Relaxed point defects in OsIr3Te2Sb3S3 (R3)

Each is one defect in a periodic cell, named by the atoms that it adds and removes. Nearby atoms may have rearranged, and its site needn't be the most stable one. Unless it was free, the lattice is the bulk crystal's, which may come from another functional.

One S vacancy (Ir21Os7S20Sb21Te14), relaxed in r2SCAN+rVV10:
83
Lattice="0 0 10.604 4.367 12.6064 17.6734 -13.101 -2.5213 17.6734" pbc="T T T"
Te -0.008 0.002 3.908
Te -0.006 0.008 6.642
Ir -2.134 1.357 7.047
Sb 1.028 3.162 8.312
S -1.005 1.922 9.199
Ir -4.459 0.006 10.577
Te 0.012 5.036 10.992
Sb -2.164 0.054 11.849
Sb 2.241 7.606 11.878
S -5.509 0.711 12.737
S -2.231 2.436 12.74
Te -0.004 5.036 13.724
Os -4.365 2.524 13.952
Ir -6.503 -1.194 14.103
Ir -0.102 2.521 14.12
Sb -3.322 0.628 15.389
Sb -3.248 4.384 15.4
Sb 1.054 8.187 15.39
S -0.999 6.958 16.242
S -5.359 -0.623 16.264
S -1.155 3.262 16.302
S 3.226 10.804 16.269
Te -8.728 -0.003 17.239
Os 0.001 5.081 17.487
Ir -6.495 1.179 17.649
Ir 2.237 8.913 17.65
Te -4.354 2.552 18.054
Sb 1.11 6.913 18.939
Sb -2.193 5.396 19.027
S -9.881 -1.811 19.805
S -6.593 -0.085 19.816
Te -4.358 2.534 20.783
Te -0.008 10.065 20.767
Os -8.731 -0.013 21.022
Ir -2.139 3.723 21.196
Ir -6.509 3.859 21.18
Ir -0.031 7.554 21.246
Ir 2.224 11.261 21.179
Sb -3.326 5.684 22.437
Sb -10.902 0.045 22.456
Sb -7.609 1.843 22.457
S -5.361 4.414 23.341
S 2.134 10.006 23.34
S -1.126 8.267 23.353
Os 0.011 10.085 24.556
Ir -10.875 -1.339 24.718
Ir -8.832 2.513 24.715
Ir -6.503 6.215 24.716
Ir -2.135 6.393 24.712
Te -8.732 -0.008 25.112
Te -4.367 7.56 25.134
Sb -6.533 2.564 25.99
Sb -2.164 10.159 25.951
Sb 1.13 11.95 25.989
S -9.885 3.223 26.867
S -6.601 4.955 26.872
Te -4.355 7.573 27.888
Os -13.093 -2.518 28.084
Os -8.746 5.041 28.075
Ir -2.108 8.734 28.163
Ir -10.866 1.338 28.251
Ir -4.49 5.066 28.253
Te 0.006 10.086 28.637
Sb -11.978 -0.668 29.528
Sb -7.693 3.137 29.521
Sb -7.628 6.9 29.512
Sb -3.311 10.667 29.516
S -9.724 1.886 30.412
S -5.561 5.742 30.412
S -5.384 9.457 30.403
Os -4.46 7.529 31.603
Ir -10.871 3.695 31.793
Ir -8.834 7.567 31.781
Te -8.731 5.04 32.195
Sb -3.235 9.371 33.01
Sb -6.544 7.611 33.067
S -6.586 10.008 33.94
S -10.978 2.432 33.957
Te -8.737 5.036 34.925
Ir -4.458 10.077 35.31
Sb -7.689 8.189 36.592
S -9.733 6.945 37.468
Ir -6.508 8.914 38.854
